Relaxed surfaces of Ti2VIn (Fm-3m)

Miller indices refer to the conventional cell with roughly a = 6.5 Å. A slab's termination, or an adsorbate's site, needn't be the most stable one. Unless it was free, the lattice is the bulk crystal's, which may come from another functional.

A (110) slab (5 In, 10 Ti and 5 V atoms, net moment 6.5 μB), relaxed in r2SCAN:
20
Lattice="4.6266 0 0 0 6.543 0 0 0 23.9533" pbc="T T F"
In 0 0 7.132
Ti 2.313 1.624 7.515
V 0 3.272 7.478
Ti 2.313 4.919 7.515
Ti 0 1.601 9.584
Ti 0 4.942 9.584
V 2.313 0 9.672
In 2.313 3.272 9.793
In 0 0 11.977
Ti 2.313 1.558 11.977
V 0 3.272 11.977
Ti 2.313 4.985 11.977
In 2.313 3.272 14.16
V 2.313 0 14.282
Ti 0 1.601 14.369
Ti 0 4.942 14.369
Ti 2.313 1.624 16.438
Ti 2.313 4.919 16.438
V 0 3.272 16.475
In 0 0 16.821

A (100) slab (4 In, 8 Ti and 4 V atoms, net moment 5.9 μB), relaxed in r2SCAN with the first 8 atoms held:
16
Lattice="4.6266 0 0 0 4.6266 0 0 0 26.1503" pbc="T T F"
In 0 0 10.622
V 2.313 2.313 10.622
Ti 2.313 0 12.257
Ti 0 2.313 12.257
V 0 0 13.893
In 2.313 2.313 13.893
Ti 2.313 0 15.529
Ti 0 2.313 15.529
In 2.313 2.313 7.276
V 0 0 7.444
Ti 2.313 0 8.936
Ti 0 2.313 8.936
In 0 0 17.137
V 2.313 2.313 17.149
Ti 2.313 0 18.736
Ti 0 2.313 18.736

A (210) slab (16 In, 32 Ti and 16 V atoms, net moment 21.9 μB), relaxed in r2SCAN:
64
Lattice="6.543 0 0 0 14.6307 0 0 0 26.4046" pbc="T T F"
In 0 4.453 7.264
V 3.272 4.285 7.518
Ti 1.578 2.259 8.235
Ti 4.965 2.259 8.235
Ti 1.779 9.613 8.377
Ti 4.764 9.613 8.377
In 3.272 7.121 8.499
In 0 14.473 8.683
V 0 7.273 8.813
V 3.272 0.091 8.988
Ti 1.807 12.318 9.392
Ti 4.736 12.318 9.392
Ti 1.582 5.049 9.518
Ti 4.961 5.049 9.518
V 0 2.925 10.367
In 3.272 2.936 10.385
In 0 10.347 10.441
V 3.272 10.297 10.453
Ti 1.707 8.072 10.821
Ti 4.836 8.072 10.821
Ti 1.573 0.752 10.971
Ti 4.97 0.752 10.971
V 0 13.124 11.645
V 3.272 5.857 11.709
In 0 5.971 11.718
In 3.272 13.201 11.658
Ti 1.587 3.723 12.472
Ti 4.956 3.723 12.472
Ti 1.694 11.015 12.557
Ti 4.849 11.015 12.557
In 3.272 8.723 13.141
V 3.272 1.469 13.232
V 0 8.772 13.173
In 0 1.518 13.264
Ti 1.578 13.857 13.848
Ti 4.965 13.857 13.848
Ti 1.685 6.518 13.933
Ti 4.858 6.518 13.933
In 3.272 4.271 14.687
V 0 4.385 14.695
In 0 11.672 14.746
V 3.272 11.748 14.759
Ti 1.699 9.49 15.433
Ti 4.844 9.49 15.433
Ti 1.564 2.17 15.583
Ti 4.979 2.17 15.583
In 0 7.306 16.019
V 3.272 7.316 16.038
In 3.272 14.526 15.964
V 0 14.575 15.951
Ti 1.69 5.192 16.887
Ti 4.853 5.192 16.887
Ti 1.464 12.554 17.013
Ti 5.079 12.554 17.013
V 0 10.15 17.417
V 3.272 2.968 17.592
In 3.272 10.399 17.722
In 0 3.12 17.906
Ti 1.493 0.629 18.027
Ti 5.05 0.629 18.027
Ti 1.694 7.982 18.169
Ti 4.85 7.982 18.169
V 0 5.957 18.887
In 3.272 5.789 19.141

A (331) slab (14 In, 28 Ti and 14 V atoms, net moment 24.8 μB), relaxed in r2SCAN:
56
Lattice="4.6266 0 0 0 20.167 0 0 0 25.2075" pbc="T T F"
In 0 19.961 7.366
Ti 2.313 18.314 7.743
Ti 0 9.548 8.102
V 2.313 7.174 8.274
V 0 16.846 8.408
In 2.313 3.767 8.592
Ti 2.313 15.385 8.551
Ti 0 5.431 8.706
In 0 13.705 8.866
Ti 0 2.182 9.093
Ti 2.313 12.004 9.241
V 2.313 0.44 9.495
Ti 2.313 9.285 9.896
V 0 10.81 10.014
Ti 0 19.019 9.967
In 0 7.724 10.337
In 2.313 17.464 10.444
Ti 2.313 5.951 10.565
Ti 0 15.857 10.85
V 0 4.179 10.988
V 2.313 14.244 11.107
Ti 2.313 2.628 11.231
Ti 0 12.761 11.622
In 0 1.077 11.692
In 2.313 11.195 12.032
Ti 2.313 19.693 12.173
Ti 0 9.608 12.462
V 2.313 7.961 12.604
V 0 18.044 12.604
Ti 0 6.313 12.745
Ti 2.313 16.396 13.034
In 2.313 4.726 13.176
In 0 14.844 13.515
Ti 0 3.161 13.585
Ti 2.313 13.293 13.976
V 2.313 1.677 14.1
V 0 11.743 14.22
Ti 0 0.064 14.358
Ti 2.313 9.971 14.643
In 2.313 18.624 14.764
In 0 8.197 14.871
V 0 5.112 15.193
Ti 0 17.069 15.24
Ti 2.313 6.637 15.311
V 2.313 15.481 15.713
Ti 2.313 3.917 15.967
Ti 0 13.739 16.115
In 0 2.216 16.342
Ti 0 10.491 16.501
In 2.313 12.154 16.615
Ti 2.313 0.536 16.657
V 0 19.243 16.8
V 2.313 8.747 16.933
Ti 0 6.373 17.106
Ti 2.313 17.774 17.465
In 0 16.128 17.841
